Relaxed surfaces of Nb9Ge2S6 (P-62m)

Miller indices refer to the conventional cell with roughly a = 10.2 Å, c = 3.5 Å. A slab's termination, or an adsorbate's site, needn't be the most stable one. Unless it was free, the lattice is the bulk crystal's, which may come from another functional.

A (10-10) slab (8 Ge, 36 Nb and 24 S atoms), relaxed in r2SCAN:
68
Lattice="3.5339 0 0 0 20.307 0 0 0 32.3663" pbc="T T F"
S 1.767 13.088 7.208
S 0 17.071 7.175
Nb 0 14.689 7.683
Nb 1.767 16.7 8.903
S 0 1.249 9.19
Nb 1.767 6.436 9.705
S 1.767 8.827 9.745
Nb 1.767 13.513 9.689
S 1.767 18.889 9.77
Nb 1.767 2.89 9.906
S 0 11.717 9.922
Ge 0 4.722 10.302
Ge 0 15.341 10.309
Nb 1.767 0.599 11.068
Nb 1.767 10.653 11.321
Nb 0 17.974 11.311
Nb 0 8.057 11.403
Nb 1.767 5.524 12.154
Nb 0 12.994 12.173
Nb 1.767 15.657 12.168
Nb 0 2.769 12.35
Ge 0 0.043 12.976
Ge 0 10.253 13.201
S 0 6.686 13.529
S 0 16.81 13.551
S 1.767 13.873 13.773
S 1.767 3.694 13.873
Nb 1.767 8.453 13.862
Nb 1.767 18.596 13.857
Nb 1.767 1.306 14.472
Nb 1.767 11.604 14.543
S 0 1.879 16.183
S 1.767 7.828 16.183
Nb 0 9.642 16.183
S 0 12.188 16.183
S 1.767 17.886 16.183
Nb 0 19.676 16.183
Nb 1.767 11.604 17.824
Nb 1.767 1.306 17.894
S 1.767 3.694 18.493
Nb 1.767 8.453 18.505
Nb 1.767 18.596 18.509
S 1.767 13.873 18.593
S 0 6.686 18.837
S 0 16.81 18.816
Ge 0 10.253 19.165
Ge 0 0.043 19.39
Nb 0 2.769 20.017
Nb 1.767 5.524 20.212
Nb 0 12.994 20.193
Nb 1.767 15.657 20.199
Nb 0 8.057 20.964
Nb 1.767 10.653 21.045
Nb 0 17.974 21.055
Nb 1.767 0.599 21.298
Ge 0 4.722 22.064
Ge 0 15.341 22.058
S 0 11.717 22.444
Nb 1.767 2.89 22.461
S 1.767 8.827 22.622
S 1.767 18.889 22.596
Nb 1.767 6.436 22.661
Nb 1.767 13.513 22.678
S 0 1.249 23.177
Nb 1.767 16.7 23.463
Nb 0 14.689 24.684
S 1.767 13.088 25.158
S 0 17.071 25.191

A (10-10) slab (4 Ge, 18 Nb and 12 S atoms), relaxed in r2SCAN with the first 15 atoms held:
34
Lattice="3.5339 0 0 0 10.1535 0 0 0 30.7233" pbc="T T F"
Ge 0 0 11.609
S 0 6.587 11.924
S 1.767 3.696 12.148
Nb 1.767 8.334 12.185
Nb 1.767 1.409 12.897
S 0 2.056 14.54
S 1.767 7.839 14.54
Nb 0 9.647 14.54
Nb 1.767 1.409 16.183
S 1.767 3.696 16.932
Nb 1.767 8.334 16.895
S 0 6.587 17.156
Ge 0 0 17.471
Nb 0 2.791 18.498
Nb 1.767 5.488 18.538
S 0 1.126 7.729
Nb 1.767 6.335 8.018
S 1.767 8.691 8.114
Nb 1.767 2.782 8.322
Ge 0 4.622 8.585
Nb 1.767 0.46 9.611
Nb 0 7.906 9.771
Nb 1.767 5.497 10.463
Nb 0 2.695 10.7
Nb 1.767 0.416 19.361
Nb 0 7.876 19.385
Ge 0 5.189 20.391
S 0 1.533 20.72
Nb 1.767 3.341 20.984
S 1.767 8.814 20.965
Nb 1.767 6.571 21.762
Nb 0 4.524 22.991
S 1.767 2.913 23.461
S 0 6.895 23.503

A (11-20) slab (6 Ge, 27 Nb and 18 S atoms), relaxed in r2SCAN with the first 25 atoms held:
51
Lattice="3.5339 0 0 0 17.5863 0 0 0 30.556" pbc="T T F"
Nb 0 4.835 11.731
Nb 0 12.751 11.731
S 1.767 0 11.761
S 0 8.793 12.467
S 0 2.616 13.013
S 0 14.97 13.013
Nb 1.767 7.15 13.114
Nb 1.767 10.436 13.114
Nb 1.767 3.998 14.112
Nb 1.767 13.588 14.112
Ge 0 5.862 14.523
Ge 0 11.724 14.523
Nb 0 8.793 15.029
S 1.767 2.392 15.904
S 1.767 15.194 15.904
Nb 1.767 6.438 16.343
Nb 1.767 11.148 16.343
Nb 0 3.958 16.808
S 1.767 8.793 16.838
Nb 0 13.628 16.808
S 0 0 17.543
S 0 6.177 18.089
S 0 11.409 18.089
Nb 1.767 1.643 18.191
Nb 1.767 15.943 18.191
S 0 0 6.344
Nb 1.767 1.218 7.833
Nb 1.767 16.369 7.833
Ge 0 2.64 9.1
Ge 0 14.946 9.1
Nb 1.767 4.429 9.481
Nb 1.767 13.158 9.481
Nb 0 0 9.973
S 1.767 6.422 10.798
S 1.767 11.165 10.798
Nb 1.767 2.391 11.127
Nb 1.767 15.195 11.127
Nb 1.767 4.739 19.227
Nb 1.767 12.848 19.227
Ge 0 2.836 19.645
Ge 0 14.75 19.645
Nb 0 0 20.137
S 1.767 6.355 21.156
S 1.767 11.232 21.156
Nb 1.767 2.309 21.523
Nb 0 4.725 21.546
Nb 0 12.861 21.546
Nb 1.767 15.277 21.523
S 1.767 0 22.028
S 0 2.938 23.18
S 0 14.648 23.18

A (22-41) slab (10 Ge, 45 Nb and 30 S atoms), relaxed in r2SCAN with the first 34 atoms held:
85
Lattice="12.3712 0 0 -0.1287 12.3706 0 0 0 25.5457" pbc="T T F"
Nb 5.914 0.348 10.916
Nb 0.287 5.917 10.916
Nb 2.691 0.384 11.008
Nb 0.356 2.695 11.008
Ge 10.224 1.997 11.122
Ge 1.89 10.244 11.122
S 6.181 2.845 11.212
S 2.781 6.21 11.212
S 2.798 2.828 11.513
Nb 11.971 12.096 11.533
Nb 12.096 8.874 11.569
Nb 8.748 12.187 11.569
Nb 10.077 4.499 11.819
Nb 4.393 10.123 11.819
S 10.555 6.947 11.957
S 10.219 10.326 11.971
S 6.836 10.627 11.957
Nb 7.933 2.388 12.978
Nb 2.306 7.957 12.978
Nb 4.71 2.424 13.07
Nb 2.375 4.735 13.07
Ge 12.243 4.037 13.183
Ge 3.909 12.284 13.183
S 8.2 4.885 13.274
S 4.8 8.25 13.274
Nb 1.747 1.765 13.594
Nb 10.896 1.857 13.631
S 4.817 4.868 13.575
Nb 1.743 10.915 13.631
Nb 12.096 6.539 13.88
Nb 6.412 12.163 13.88
S 8.984 0.296 14.018
S 0.203 8.987 14.018
S 12.238 12.366 14.032
S 11.028 11.143 7.483
Ge 12.163 7.878 8.943
Ge 7.751 12.244 8.943
Nb 10.575 0.556 9.052
S 4.24 0.838 9.099
S 0.793 4.248 9.099
Nb 0.446 10.58 9.052
Nb 10.819 3.798 9.245
Nb 3.685 10.858 9.245
S 8.291 8.378 9.327
S 0.728 0.736 9.383
S 8.561 4.711 9.356
S 4.622 8.609 9.356
Nb 10.019 10.124 9.546
Nb 9.993 6.701 9.705
Nb 6.597 10.063 9.705
Nb 8.079 2.322 9.854
Nb 2.237 8.102 9.854
Nb 9.98 4.429 14.926
Nb 4.325 10.026 14.926
Ge 5.984 1.971 15.218
Ge 1.908 6.004 15.218
Nb 6.854 4.447 15.264
Nb 4.375 6.9 15.264
S 10.185 7.149 15.274
S 7.042 10.259 15.274
Nb 3.832 0.518 15.734
Nb 0.479 3.838 15.734
Nb 3.756 3.796 15.682
S 6.814 6.885 15.651
Nb 8.474 2.003 16.001
Nb 1.915 8.495 16.001
S 2.013 2.034 16.1
S 10.902 2.31 16.135
S 2.196 10.925 16.135
Nb 11.96 6.285 16.79
Nb 6.161 12.025 16.79
Nb 8.818 6.172 16.926
Nb 6.08 8.882 16.926
Nb 5.649 5.708 17.505
Nb 5.785 2.465 17.713
Nb 10.365 4.137 17.667
Nb 2.404 5.811 17.713
Nb 4.029 10.408 17.667
Ge 7.775 4.069 18.005
Ge 3.987 7.817 18.005
S 7.806 0.932 18.163
S 3.965 4.007 18.221
S 0.851 7.815 18.163
S 4.408 0.458 18.271
S 0.412 4.412 18.271

A (21-30) slab (8 Ge, 36 Nb and 24 S atoms), relaxed in r2SCAN with the first 42 atoms held:
68
Lattice="3.5339 0 0 0 26.8636 0 0 0 31.1047" pbc="T T F"
S 1.767 24.776 11.618
Nb 1.767 13.442 11.974
Ge 0 15.351 12.025
Nb 0 18.325 11.968
S 0 6.74 12.144
S 0 0.571 12.776
Nb 1.767 20.885 12.813
Nb 0 23.409 12.802
Nb 1.767 2.307 13.101
Nb 1.767 5.591 13.485
Nb 1.767 16.26 13.703
S 1.767 18.666 13.744
Nb 1.767 25.943 13.722
S 1.767 12.204 14.037
Ge 0 3.838 14.241
S 0 21.472 14.479
Nb 0 13.913 14.629
S 1.767 7.506 14.941
Nb 0 1.055 15.292
Nb 1.767 23.036 15.297
Ge 0 24.945 15.349
S 0 16.334 15.468
Nb 1.767 3.616 16.137
Nb 0 6.139 16.125
S 0 10.165 16.099
Nb 1.767 11.901 16.424
Nb 1.767 15.185 16.808
Nb 1.767 8.674 17.045
Nb 1.767 25.855 17.027
S 1.767 1.397 17.068
S 1.767 21.798 17.361
Ge 0 13.432 17.564
S 0 4.202 17.802
Nb 0 23.507 17.953
S 1.767 17.1 18.265
Nb 1.767 5.767 18.621
Nb 0 10.649 18.615
Ge 0 7.675 18.672
S 0 25.928 18.791
Nb 0 15.733 19.449
S 0 19.759 19.423
Nb 1.767 13.21 19.46
S 1.767 20.074 7.309
S 1.767 15.03 8.237
Nb 0 21.434 8.28
S 0 23.847 8.568
S 0 17.887 9.436
Nb 0 14.137 9.658
Nb 1.767 19.658 9.79
Nb 1.767 22.96 10.097
Nb 1.767 16.346 10.379
S 1.767 2.893 10.684
S 0 12.047 10.87
Ge 0 21.215 10.962
Nb 0 4.295 11.629
Nb 1.767 21.464 19.706
Nb 1.767 24.669 19.915
Nb 1.767 8.794 20.02
Nb 1.767 18.178 20.439
S 1.767 11.061 20.469
Ge 0 23.002 20.833
S 0 13.859 21.22
Nb 1.767 15.651 21.655
Nb 0 20.352 21.93
Ge 0 17.377 22.458
Nb 1.767 23.065 22.57
Nb 1.767 18.793 23.541
S 1.767 21.096 23.77
